Relaxed point defects in TlK5Bi4S8Se2 (R-3m)

Each is one defect in a periodic cell, named by the atoms that it adds and removes. Nearby atoms may have rearranged, and its site needn't be the most stable one. Unless it was free, the lattice is the bulk crystal's, which may come from another functional.

One Bi vacancy (Bi27K35S56Se14Tl7, net moment 1 μB), relaxed in r2SCAN+rVV10:
139
Lattice="-10.2873 -3.5636 0 18.5171 -3.5636 0 2.0575 1.1879 36.9671" pbc="T T T"
Tl -6.189 -3.563 0.033
Tl 2.035 -3.55 0.005
Tl 14.384 -3.553 -0.003
Se 8.234 -4.75 1.542
Se -0.041 -4.735 1.549
Se -2.072 -1.172 1.532
Se 4.08 -4.741 1.595
Se 12.347 -4.732 1.608
Se 2.023 -1.184 1.583
Se 6.161 -1.177 1.574
K 6.185 -5.897 3.719
K 10.286 -5.943 3.825
K -4.028 -2.355 3.83
K -0.1 -2.383 3.805
K 8.206 -2.439 3.809
K 12.236 -2.319 3.802
K 4.104 -2.345 3.853
S -2.07 -3.688 5.87
S 6.162 -3.617 5.911
S 10.264 -3.576 5.902
S -6.113 -3.501 5.867
S 1.981 -3.532 5.873
S -0.152 -0.005 5.862
S -2.003 -0.779 6.208
Bi 6.19 -0.981 7.418
Bi 0.005 -4.744 7.481
Bi 8.122 -4.576 7.546
Bi 1.913 -1.394 7.535
Bi 12.221 -4.894 7.659
Bi 4.252 -4.736 7.669
S 4.047 -2.512 8.998
S 10.309 -5.918 9.079
S -4.279 -2.464 9.075
S 0.104 -2.437 9.058
S 12.361 -2.415 9.077
S 8.236 -2.349 9.069
S 6.172 -5.691 9.152
K 14.445 -3.598 11.094
K -2.066 -3.49 11.087
K -0.054 -0.008 11.096
K -6.221 -3.622 11.184
K 2.047 -3.628 11.182
K 6.173 -3.454 11.218
K 10.289 -3.543 11.177
S 8.219 -4.752 13.247
S 12.35 -4.752 13.244
S 2.016 -1.19 13.245
S 4.119 -4.76 13.251
S -0.037 -4.734 13.255
S -2.064 -1.18 13.255
S 6.176 -1.141 13.264
Bi 6.162 -5.923 14.814
Bi 10.264 -5.937 14.812
Bi -4.132 -2.368 14.818
Bi -0.017 -2.366 14.814
Bi 4.099 -2.373 14.834
Bi 8.227 -2.351 14.824
Bi 12.347 -2.38 14.819
S -6.188 -3.566 16.388
S -2.07 -3.564 16.4
S 2.059 -3.558 16.386
S 6.146 -3.551 16.39
S 10.279 -3.559 16.386
S 14.38 -3.539 16.395
S -0.004 0.012 16.394
K -0.006 -4.745 18.479
K 4.102 -4.741 18.486
K 8.215 -4.739 18.477
K 12.331 -4.747 18.479
K -2.071 -1.177 18.477
K 2.045 -1.181 18.481
K 6.158 -1.18 18.483
S 10.274 -5.93 20.581
S -4.127 -2.366 20.581
S -0.013 -2.367 20.58
S 4.102 -2.366 20.583
S 8.219 -2.367 20.581
S 12.332 -2.369 20.582
S 16.448 -2.368 20.581
Bi -2.07 -3.555 22.147
Bi 2.044 -3.555 22.15
Bi 6.16 -3.555 22.149
Bi 10.274 -3.555 22.148
Bi 14.389 -3.556 22.148
Bi -0.014 0.009 22.147
Bi 4.102 0.008 22.149
S 4.102 -4.743 23.72
S 8.216 -4.744 23.72
S 12.332 -4.743 23.721
S -2.071 -1.18 23.72
S 2.045 -1.18 23.72
S 6.159 -1.18 23.72
S 10.274 -1.18 23.72
K 10.274 -5.932 25.809
K -4.128 -2.369 25.809
K -0.013 -2.368 25.809
K 4.102 -2.369 25.81
K 8.217 -2.368 25.809
K 12.331 -2.368 25.809
K 16.446 -2.369 25.809
S -2.07 -3.557 27.91
S 2.044 -3.557 27.91
S 6.16 -3.557 27.91
S 10.274 -3.557 27.91
S 14.388 -3.557 27.91
S -0.013 0.007 27.91
S 4.101 0.006 27.91
Bi 4.101 -4.745 29.476
Bi 8.217 -4.745 29.479
Bi 12.331 -4.746 29.477
Bi -2.07 -1.182 29.477
Bi 2.043 -1.182 29.479
Bi 6.159 -1.182 29.477
Bi 10.273 -1.182 29.478
S -4.128 -2.37 31.048
S 4.102 -2.37 31.049
S 8.217 -2.371 31.05
S 12.331 -2.371 31.048
S 16.446 -2.369 31.048
S 10.273 -5.935 31.051
S -0.016 -2.37 31.05
K -2.077 -3.562 33.142
K 2.045 -3.561 33.136
K 6.156 -3.555 33.138
K 10.279 -3.565 33.142
K 14.39 -3.555 33.132
K -0.021 0.005 33.144
K 4.109 0.006 33.139
Se 4.105 -4.749 35.394
Se 8.209 -4.735 35.382
Se 12.355 -4.748 35.394
Se -2.092 -1.186 35.386
Se 2.049 -1.183 35.367
Se 6.154 -1.189 35.403
Se 10.273 -1.187 35.372
Tl 10.278 -5.935 36.932
Tl -0.03 -2.37 36.92
Tl 8.214 -2.366 36.963
Tl 12.342 -2.365 36.957
